Relaxed structures: GaAs0.125Sb0.875/Al0.25Ga0.75As0.5Sb0.5 on InAs0.4375P0.5625(001)

Each layer is strained to the substrate's lattice, and an alloy is one quasirandom cell.

Bulk GaAs0.125Sb0.875, strained in its (001) plane (GaAs0.125Sb0.875), relaxed in r2SCAN+rVV10:
{"group": "C2", "cell": {"a": 11.946, "b": 11.946, "c": 12.245, "beta": 90.0}, "sites": [["As", "4c", 0.1225, 0.1251, 0.1225], ["Ga", "2a", 0, 0.2399, 0], ["Ga", "2a", 0, 0.7501, 0], ["Ga", "2b", 0, 0.2499, 0.5], ["Ga", "2b", 0, 0.7518, 0.5], ["Ga", "4c", 0.0007, 0.4989, 0.2482], ["Ga", "4c", 0.0053, 0.0056, 0.2429], ["Ga", "4c", 0.2431, 0.2451, 0.2412], ["Ga", "4c", 0.2439, 0.0055, 0.0068], ["Ga", "4c", 0.2491, 0.999, 0.5019], ["Ga", "4c", 0.25, 0.7502, 0.2501], ["Sb", "4c", 0.123, 0.1249, 0.6272], ["Sb", "4c", 0.1247, 0.8772, 0.3729], ["Sb", "4c", 0.1251, 0.3728, 0.3728], ["Sb", "4c", 0.1253, 0.8767, 0.8772], ["Sb", "4c", 0.1253, 0.3733, 0.8769], ["Sb", "4c", 0.1271, 0.6251, 0.6272], ["Sb", "4c", 0.1272, 0.6247, 0.1229]]}

Bulk Al0.25Ga0.75As0.5Sb0.5, strained in its (001) plane (4 Al, 8 As, 12 Ga and 8 Sb atoms), relaxed in r2SCAN+rVV10:
32
Lattice="8.4471 0 0 0 8.4471 0 0 0 11.6086" pbc="T T T"
Ga 4.232 4.232 0.527
Ga 0.002 4.356 0.617
Ga 4.309 8.43 0.625
Al 8.328 8.329 0.713
Sb 2.147 4.265 2.129
Sb 6.31 4.258 2.124
Sb 2.135 8.413 2.138
As 6.293 8.392 2.11
Al 6.329 1.976 3.505
Ga 2.111 2.116 3.635
Ga 6.232 6.437 3.629
Ga 2.24 6.341 3.742
Sb 4.255 2.093 5.13
Sb 8.409 2.077 5.137
As 4.271 6.378 5.14
Sb 8.424 6.363 5.127
Ga 4.328 4.342 6.536
Ga 8.322 4.23 6.638
Ga 4.235 8.354 6.634
Ga 0.001 8.434 6.733
Sb 2.136 4.249 8.022
As 6.289 4.257 8.041
As 2.149 8.41 8.037
As 6.307 8.422 8.041
Al 6.229 2.111 9.341
Al 2.236 1.993 9.437
Ga 6.32 6.345 9.429
Ga 2.118 6.43 9.508
As 4.263 2.076 10.832
Sb 8.425 2.097 10.838
As 4.245 6.363 10.824
As 8.417 6.376 10.815

A superlattice of the two layers (6 Al, 14 As, 42 Ga and 34 Sb atoms), relaxed in r2SCAN:
96
Lattice="8.4471 0 0 0 8.4471 0 0 0 35.7854" pbc="T T T"
Ga 4.243 4.316 0.728
Ga 8.428 4.195 0.84
Ga 4.136 8.375 0.854
Ga 0.116 0.022 0.966
Sb 2.15 4.221 2.307
As 2.162 0.004 2.364
Sb 6.311 0.006 2.354
Sb 6.296 4.214 2.35
Ga 2.227 2.034 3.824
Ga 2.122 6.417 3.768
Ga 6.213 2.105 3.919
Ga 6.336 6.336 3.862
Sb 0.016 2.099 5.311
Sb 0.026 6.348 5.35
As 4.201 2.092 5.355
Sb 4.207 6.341 5.355
Ga 4.22 0.088 6.816
Ga 4.209 4.122 6.799
Ga 0.002 0.013 6.885
Ga 0.018 4.21 6.866
Sb 2.127 0.017 8.395
Sb 6.321 0.018 8.395
Sb 2.129 4.205 8.395
Sb 6.324 4.204 8.395
Ga 2.112 2.112 9.946
Ga 2.127 6.334 9.925
Ga 6.325 6.347 9.948
Ga 6.339 2.098 9.973
Sb 0.021 2.098 11.5
Sb 4.206 2.099 11.497
Sb 0.021 6.351 11.503
Sb 4.208 6.354 11.503
Ga 0.012 4.208 13.031
Ga 4.208 4.222 13.008
Ga 0.1 0.02 13.098
Ga 4.136 0.009 13.081
As 2.131 0.028 14.541
Sb 6.329 0.022 14.544
Sb 6.318 4.197 14.544
Sb 2.125 4.209 14.583
Ga 6.334 6.333 16.03
Ga 2.118 6.46 15.969
Ga 2.191 2.001 16.075
Ga 6.251 2.107 16.134
As 4.217 2.066 17.541
Sb 0.011 6.384 17.538
Sb 4.214 6.364 17.537
Sb 0.004 2.085 17.594
Ga 4.196 4.12 18.933
Ga 4.284 0.086 19.046
Ga 0.031 4.26 19.055
Al 8.337 8.431 19.187
Sb 6.298 4.229 20.514
As 6.273 8.438 20.534
Sb 2.142 0.007 20.596
Sb 2.154 4.224 20.582
Al 6.322 1.993 21.957
Ga 6.226 6.434 22.011
Ga 2.113 2.119 22.126
Ga 2.242 6.339 22.146
As 4.275 6.378 23.545
Sb 8.419 6.363 23.523
Sb 4.263 2.099 23.589
Sb 8.399 2.081 23.586
Ga 4.33 4.355 24.964
Ga 8.319 4.245 25.059
Ga 4.239 8.345 25.057
Ga 8.445 8.424 25.15
Sb 2.135 4.255 26.442
As 6.291 4.264 26.46
As 2.148 8.404 26.454
As 6.309 8.414 26.457
Al 6.23 2.109 27.744
Ga 6.321 6.345 27.842
Al 2.233 1.992 27.85
Ga 2.117 6.429 27.929
As 4.27 2.075 29.236
Sb 8.417 2.095 29.247
As 4.253 6.361 29.231
As 8.408 6.375 29.224
Ga 4.243 4.232 30.539
Ga 8.431 4.357 30.631
Ga 4.321 8.425 30.634
Al 8.314 8.324 30.723
Sb 2.143 4.271 32.109
Sb 2.133 8.4 32.11
As 6.294 8.384 32.142
Sb 6.307 4.26 32.162
Al 6.33 1.97 33.531
Ga 2.111 2.11 33.573
Ga 2.23 6.342 33.722
Ga 6.229 6.437 33.688
Sb 0.005 2.066 35.109
Sb 4.217 2.082 35.102
Sb 0.009 6.371 35.165
As 4.224 6.381 35.159
